Relaxed surfaces of SmCo2Si2 (I4/mmm)

Miller indices refer to the conventional cell with roughly a = 3.9 Å, c = 9.8 Å. A slab's termination, or an adsorbate's site, needn't be the most stable one. Unless it was free, the lattice is the bulk crystal's, which may come from another functional.

A (001) slab (6 Co, 6 Si and 3 Sm atoms), relaxed in PBEsol with the first 5 atoms held:
15
Lattice="3.8658 0 0 0 3.8658 0 0 0 28.8733" pbc="T T F"
Sm 1.933 1.933 12.629
Si 0 0 13.913
Co 1.933 0 15.079
Co 0 1.933 15.079
Si 1.933 1.933 16.244
Sm 0 0 7.952
Si 1.933 1.933 8.996
Co 1.933 0 10.188
Co 0 1.933 10.188
Si 0 0 11.383
Sm 0 0 17.509
Si 1.933 1.933 18.818
Co 1.933 0 19.945
Co 0 1.933 19.945
Si 0 0 21.005

A (001) slab (12 Co, 12 Si and 6 Sm atoms), relaxed in PBEsol:
30
Lattice="5.467 0 0 0 5.467 0 0 0 30.1572" pbc="T T F"
Sm 0 0 8.044
Si 2.734 0 9.03
Si 0 2.734 9.031
Co 1.384 1.383 10.191
Co 4.083 1.383 10.191
Co 1.384 4.084 10.191
Co 4.083 4.084 10.191
Si 0 0 11.319
Si 2.734 2.734 11.398
Sm 0 2.734 12.648
Sm 2.734 0 12.661
Si 0 0 13.897
Si 2.734 2.734 13.916
Co 1.359 1.367 15.079
Co 4.108 1.367 15.079
Co 1.359 4.1 15.079
Co 4.108 4.1 15.079
Si 2.734 0 16.241
Si 0 2.734 16.26
Sm 0 0 17.509
Sm 2.734 2.734 17.497
Si 2.734 0 18.759
Si 0 2.734 18.839
Co 1.384 1.35 19.966
Co 4.083 1.35 19.966
Co 1.384 4.117 19.966
Co 4.083 4.117 19.966
Si 0 0 21.126
Si 2.734 2.734 21.127
Sm 0 2.734 22.113

A (103) slab (12 Co, 12 Si and 6 Sm atoms), relaxed in PBEsol:
30
Lattice="3.8658 0 0 -1.9329 7.5911 0 0 0 29.1816" pbc="T T F"
Co 1.933 1.599 8.025
Si 0 6.983 8.129
Sm 1.933 4.751 8.379
Si 0 2.407 8.603
Co 0 0.133 9.003
Co 0 6.232 10.265
Si 0 4.011 10.57
Sm 1.933 1.717 10.843
Si 1.933 6.982 11.124
Co 1.933 4.75 11.469
Co 0 3.273 12.722
Si 0 1.045 13.078
Sm 0 6.323 13.345
Si 1.933 4.021 13.606
Co 1.933 1.793 13.971
Co 0 0.309 15.211
Si 1.933 5.673 15.576
Sm 0 3.371 15.837
Si 1.933 1.057 16.104
Co 0 6.42 16.46
Co 1.933 4.944 17.712
Si 1.933 2.711 18.058
Sm 0 0.386 18.338
Si 0 5.683 18.612
Co 0 3.461 18.916
Co 1.933 1.97 20.178
Si 0 7.287 20.578
Sm 1.933 4.943 20.803
Si 0 2.711 21.052
Co 0 0.503 21.157

A (105) slab (24 Co, 24 Si and 12 Sm atoms), relaxed in PBEsol:
60
Lattice="7.7315 0 0 -1.9329 10.8352 0 0 0 25.9473" pbc="T T F"
Sm 0.001 0.124 8.004
Si 1.967 2.311 8.128
Si 5.764 2.314 8.13
Co 1.93 4.481 8.403
Co 5.801 4.484 8.403
Co 0 2.831 9.061
Co 3.865 2.831 9.123
Si 0.001 5.142 9.168
Si 3.864 5.132 9.152
Sm 1.933 7.439 9.544
Sm 5.798 7.436 9.546
Si 0.014 9.666 9.733
Si 3.851 9.667 9.733
Co 1.952 1.072 9.965
Co 5.779 1.073 9.964
Co 1.932 10.219 10.795
Co 5.798 10.203 10.808
Si -0.001 1.615 10.952
Si 3.866 1.626 11.003
Sm 1.931 3.967 11.21
Sm 5.801 3.97 11.212
Si 0.002 6.253 11.487
Si 3.864 6.254 11.487
Co -0.009 8.499 11.676
Co 3.875 8.496 11.675
Co 1.933 6.764 12.531
Co 5.799 6.767 12.529
Si 1.933 9.013 12.696
Si 5.799 9.02 12.731
Sm 1.92 0.491 12.974
Sm 5.812 0.491 12.973
Si 0 2.798 13.216
Si 3.866 2.804 13.251
Co 0 5.051 13.418
Co 3.866 5.054 13.416
Co 1.924 3.321 14.273
Co 5.808 3.318 14.271
Si 1.935 5.564 14.46
Si 5.797 5.564 14.46
Sm -0.002 7.847 14.736
Sm 3.868 7.85 14.738
Si 1.933 10.191 14.944
Si 5.799 10.202 14.995
Co 0 1.614 15.139
Co 3.866 1.599 15.153
Co 0.02 10.744 15.983
Co 3.846 10.745 15.982
Si 1.948 2.15 16.214
Si 5.784 2.152 16.215
Sm 0 4.381 16.401
Sm 3.866 4.378 16.403
Si 1.934 6.685 16.795
Si 5.797 6.675 16.779
Co 1.934 8.986 16.824
Co 5.799 8.986 16.886
Co -0.003 7.333 17.545
Co 3.868 7.336 17.545
Si 0.035 9.503 17.817
Si 3.832 9.506 17.82
Sm -0.001 0.858 17.943

A (116) slab (16 Co, 16 Si and 8 Sm atoms), relaxed in PBEsol:
40
Lattice="5.467 0 0 0 9.5525 0 0 0 25.8729" pbc="T T F"
Si 0 3.305 7.875
Sm 0 0.302 8.172
Co 1.369 4.997 8.218
Co 4.098 4.997 8.218
Si 0 6.754 8.271
Si 2.734 0.803 9.102
Sm 2.734 7.408 9.389
Co 1.395 2.582 9.452
Co 4.072 2.582 9.452
Si 2.734 4.357 9.813
Si 0 8.03 10.504
Co 1.372 0.235 10.838
Co 4.095 0.235 10.838
Sm 0 5.047 10.821
Si 0 2.004 11.122
Si 2.734 5.701 11.96
Sm 2.734 2.671 12.249
Co 1.364 7.465 12.222
Co 4.103 7.465 12.222
Si 2.734 9.229 12.552
Si 0 3.334 13.321
Sm 0 0.34 13.624
Co 1.37 5.098 13.651
Co 4.097 5.098 13.651
Si 0 6.861 13.912
Si 2.734 1.006 14.751
Co 1.362 2.775 15.035
Co 4.105 2.775 15.035
Sm 2.734 7.516 15.052
Si 2.734 4.532 15.369
Si 0 8.206 16.06
Co 1.338 0.428 16.421
Co 4.129 0.428 16.421
Sm 0 5.154 16.484
Si 0 2.207 16.771
Si 2.734 5.809 17.601
Sm 2.734 2.708 17.701
Co 1.364 7.565 17.655
Co 4.103 7.565 17.655
Si 2.734 9.257 17.998
